Relaxed crystal structures

MnRh (P4/mmm), relaxed in PBEsol:
{"group": "P4/mmm", "cell": {"a": 2.662, "c": 3.584}, "sites": [["Mn", "1a", 0, 0, 0], ["Rh", "1d", 0.5, 0.5, 0.5]]}

Ir2MnGa (P4/mmm), relaxed in PBEsol:
{"group": "P4/mmm", "cell": {"a": 2.772, "c": 6.958}, "sites": [["Mn", "1a", 0, 0, 0], ["Ga", "1b", 0, 0, 0.5], ["Ir", "2h", 0.5, 0.5, 0.2439]]}

Mn2Ga (I4/mmm), relaxed in PBEsol:
{"group": "I4/mmm", "cell": {"a": 2.767, "c": 8.892}, "sites": [["Ga", "2a", 0, 0, 0], ["Mn", "4e", 0, 0, 0.3239]]}

CrMn3Ga2 (P4mm), relaxed in PBEsol:
{"group": "P4mm", "cell": {"a": 2.821, "c": 8.674}, "sites": [["Ga", "1a", 0, 0, 0], ["Mn", "1b", 0.5, 0.5, 0.176], ["Mn", "1a", 0, 0, 0.3242], ["Ga", "1b", 0.5, 0.5, 0.498], ["Mn", "1a", 0, 0, 0.6755], ["Cr", "1b", 0.5, 0.5, 0.8157]]}

Mn5Ga2 (I4/mmm), relaxed in PBEsol:
{"group": "I4/mmm", "cell": {"a": 2.663, "c": 22.742}, "sites": [["Mn", "2a", 0, 0, 0], ["Ga", "4e", 0, 0, 0.1447], ["Mn", "4e", 0, 0, 0.2794], ["Mn", "4e", 0, 0, 0.4328]]}
